Relaxed structures: Cm ScAl3N4(010) [wurtzite (11-20)] on C2/c Nb2O5(100)

1 cell of ScAl3N4(010) on 2 of Nb2O5(100), with [001] along [001]; the film is strained by −0.9% and −3.7% in the plane and +2.1% along its normal. The learned potential PET-MAD placed the film on the substrate, for up to three pairs of terminations. DFT then relaxed up to 6 Å on each side of the interface, with the rest of the substrate held and the rest of the film rigid, and the same atoms of each slab alone.

The interface (36 Al, 48 N, 24 Nb, 60 O and 12 Sc atoms), relaxed in r2SCAN+rVV10:
180
Lattice="0 5.5447 0 -9.7361 0 0 0 0 50.4" pbc="T T F"
O -5.008 2.349 6.738
O -0.14 2.349 6.738
O -9.595 5.122 6.741
O -4.726 5.122 6.741
Nb -5.954 0.767 7.539
Nb -1.086 0.767 7.539
O -7.405 2.125 7.523
O -2.537 2.125 7.523
Nb -8.659 3.539 7.538
Nb -3.791 3.539 7.538
O -7.199 4.896 7.521
O -2.331 4.896 7.521
O -5.383 0.87 9.33
O -0.515 0.87 9.33
O -9.223 3.641 9.33
O -4.355 3.641 9.33
O -7.583 0.005 10.666
O -2.716 0.005 10.666
O -7.022 2.777 10.666
O -2.154 2.777 10.666
Nb -6.051 1.32 11.067
Nb -1.183 1.32 11.067
Nb -8.552 4.093 11.068
Nb -3.684 4.093 11.068
O -9.384 2.2 11.873
O -4.516 2.2 11.873
O -5.22 4.972 11.873
O -0.352 4.972 11.873
O -6.95 1.142 12.965
O -2.082 1.142 12.965
O -7.654 3.915 12.965
O -2.786 3.915 12.965
Nb -8.477 2.033 13.78
Nb -3.609 2.033 13.78
Nb -6.127 4.805 13.78
Nb -1.259 4.805 13.78
O -9.46 0.571 14.163
O -4.592 0.571 14.163
O -5.144 3.344 14.163
O -0.276 3.344 14.163
O -7.788 2.5 15.502
O -2.92 2.5 15.502
O -6.816 5.272 15.502
O -1.948 5.272 15.502
O -5.144 1.657 16.841
O -0.276 1.657 16.841
O -9.46 4.429 16.841
O -4.592 4.429 16.841
Nb -6.127 0.195 17.224
Nb -1.259 0.195 17.224
Nb -8.477 2.967 17.224
Nb -3.609 2.967 17.224
O -7.654 1.086 18.039
O -2.786 1.086 18.039
O -6.95 3.858 18.039
O -2.082 3.858 18.039
O -5.22 0.036 19.125
O -0.359 0.037 19.138
O -9.376 2.793 19.129
O -4.513 2.797 19.142
Nb -8.563 0.924 19.946
Nb -6.053 3.688 19.924
Nb -1.173 3.692 19.95
Nb -3.69 0.913 19.958
O -2.144 2.219 20.338
O -7.612 4.993 20.302
O -2.714 4.987 20.339
O -7.019 2.225 20.361
O -0.444 4.086 21.647
O -5.455 4.271 21.624
O -9.169 1.329 21.731
O -4.3 1.373 21.701
O -1.919 0.543 22.929
O -2.592 3.279 23.322
O -6.812 0.646 23.389
Nb -3.437 1.657 23.399
Nb -8.486 1.649 23.468
O -7.538 3.208 23.458
Nb -5.87 4.399 23.493
Nb -1.033 4.486 23.46
O -5.134 2.671 23.854
O -9.035 5.08 24.006
O -4.18 5.184 23.954
O -0.411 2.526 24.26
Sc -5.869 1.4 25.292
N -1.485 5.185 25.384
N -3.674 1.448 25.558
Al -0.685 1.359 25.636
N -6.269 4.847 25.562
Al -8.111 5.013 25.635
Al -3.332 5.18 25.59
N -8.498 1.274 25.713
Sc -0.938 4.119 27.046
N -6.223 2.331 27.067
Al -5.649 4.07 27.134
N -3.714 4.132 27.134
N -1.327 2.123 27.197
Al -8.081 2.284 27.205
Al -3.221 2.255 27.16
N -8.617 4.089 27.185
Sc -5.765 1.323 28.737
N -1.398 5.124 28.723
N -8.557 1.304 28.805
Al -0.76 1.304 28.789
N -3.706 1.363 28.782
N -6.179 4.853 28.772
Al -8.072 4.97 28.792
Al -3.257 5.067 28.774
N -1.299 2.096 30.41
Al -3.189 2.204 30.404
Al -8.124 2.26 30.422
N -6.266 2.346 30.39
N -8.568 4.109 30.416
Al -5.633 4.066 30.396
N -3.695 4.083 30.39
Sc -0.898 4.107 30.382
N -8.577 1.294 32.031
Sc -5.745 1.335 32.031
N -3.677 1.344 32.03
Al -0.777 1.287 32.031
N -6.149 4.873 32.031
Al -8.046 4.97 32.03
Al -3.269 5.028 32.031
N -1.42 5.115 32.031
N -1.281 2.1 33.665
Al -3.178 2.197 33.664
Al -8.137 2.256 33.665
N -6.288 2.343 33.665
N -8.545 4.117 33.664
Al -5.646 4.059 33.664
N -3.709 4.066 33.665
Sc -0.877 4.107 33.665
N -8.577 1.294 35.299
Sc -5.745 1.335 35.299
N -3.677 1.344 35.298
Al -0.777 1.287 35.298
N -6.149 4.873 35.299
Al -8.046 4.97 35.298
Al -3.269 5.028 35.299
N -1.42 5.115 35.299
N -1.281 2.1 36.933
Al -3.178 2.197 36.932
Al -8.137 2.256 36.933
N -6.288 2.343 36.932
N -8.545 4.117 36.932
Al -5.646 4.059 36.932
N -3.709 4.066 36.933
Sc -0.877 4.107 36.932
N -8.577 1.294 38.567
Sc -5.745 1.335 38.566
N -3.677 1.344 38.566
Al -0.777 1.287 38.566
N -6.149 4.873 38.567
Al -8.046 4.97 38.566
Al -3.269 5.028 38.567
N -1.42 5.115 38.566
Al -3.192 2.207 40.148
N -1.295 2.105 40.188
Al -8.123 2.275 40.162
N -6.262 2.325 40.25
N -8.567 4.124 40.168
Al -5.649 4.059 40.188
N -3.703 4.08 40.188
Sc -0.895 4.124 40.237
N -8.563 1.336 41.801
N -3.734 1.329 41.758
Al -0.758 1.338 41.846
N -6.22 4.856 41.818
Al -8.123 5 41.82
Al -3.251 5.054 41.815
N -1.397 5.144 41.93
Sc -5.809 1.313 41.958
Al -3.072 2.395 43.087
Al -8.095 2.501 43.217
Al -5.562 3.892 43.24
N -3.755 4.058 43.331
N -8.725 4.168 43.342
N -1.31 2.231 43.385
N -6.349 2.337 43.628
Sc -0.935 4.208 43.668

The strained slab of Cm ScAl3N4(010) [wurtzite (11-20)] alone (36 Al, 48 N and 12 Sc atoms), relaxed in r2SCAN+rVV10:
96
Lattice="0 5.5447 0 -9.7361 0 0 0 0 32" pbc="T T F"
Sc -5.815 1.463 6.806
N -1.507 5.127 6.839
N -6.198 5.035 7.122
Al -0.718 1.14 7.231
N -8.651 1.298 7.162
N -3.884 1.404 7.164
Al -3.252 5.282 7.266
Al -7.96 5.185 7.412
N -6.293 2.394 8.542
Sc -0.963 4.092 8.513
Al -5.64 4.118 8.641
N -1.371 2.097 8.671
Al -3.269 2.242 8.676
Al -8.14 2.298 8.67
N -8.632 4.114 8.737
N -3.714 4.12 8.689
Sc -5.79 1.347 10.207
N -1.407 5.114 10.219
N -8.577 1.313 10.306
Al -0.784 1.297 10.294
N -3.727 1.363 10.318
N -6.19 4.871 10.305
Al -3.267 5.068 10.315
Al -8.082 4.976 10.353
N -1.311 2.094 11.917
Al -3.205 2.204 11.924
Al -8.135 2.261 11.932
N -6.276 2.342 11.891
N -8.587 4.107 11.948
Al -5.642 4.068 11.914
N -3.704 4.082 11.918
Sc -0.918 4.109 11.891
N -8.588 1.297 13.548
Sc -5.756 1.338 13.547
N -3.689 1.347 13.546
Al -0.789 1.29 13.547
N -6.16 4.876 13.547
Al -8.058 4.973 13.546
Al -3.281 5.031 13.548
N -1.431 5.118 13.547
N -1.292 2.103 15.181
Al -3.19 2.201 15.18
Al -8.149 2.259 15.182
N -6.299 2.346 15.181
N -8.557 4.12 15.18
Al -5.657 4.062 15.181
N -3.72 4.069 15.181
Sc -0.888 4.111 15.181
N -8.588 1.297 16.816
Sc -5.756 1.338 16.815
N -3.689 1.347 16.814
Al -0.789 1.29 16.815
N -6.16 4.876 16.815
Al -8.058 4.973 16.814
Al -3.281 5.031 16.816
N -1.431 5.118 16.815
N -1.292 2.103 18.449
Al -3.19 2.201 18.448
Al -8.149 2.259 18.45
N -6.299 2.346 18.449
N -8.557 4.12 18.448
Al -5.657 4.062 18.449
N -3.72 4.069 18.449
Sc -0.888 4.111 18.449
N -8.588 1.297 20.083
Sc -5.756 1.338 20.083
N -3.689 1.347 20.082
Al -0.789 1.29 20.083
N -6.16 4.876 20.083
Al -8.058 4.973 20.082
Al -3.281 5.031 20.083
N -1.431 5.118 20.083
N -1.306 2.108 21.704
Al -3.204 2.21 21.664
Al -8.135 2.278 21.678
N -8.578 4.127 21.684
Al -5.66 4.062 21.704
N -3.714 4.083 21.705
N -6.273 2.329 21.766
Sc -0.906 4.127 21.753
N -8.575 1.339 23.318
N -3.745 1.333 23.274
N -6.231 4.859 23.334
Al -8.134 5.004 23.337
Al -3.263 5.057 23.331
Al -0.77 1.341 23.362
N -1.408 5.147 23.446
Sc -5.82 1.316 23.474
Al -3.084 2.398 24.603
Al -8.107 2.504 24.733
Al -5.573 3.895 24.756
N -3.766 4.061 24.847
N -1.321 2.234 24.902
N -8.736 4.171 24.859
N -6.36 2.34 25.144
Sc -0.946 4.211 25.184
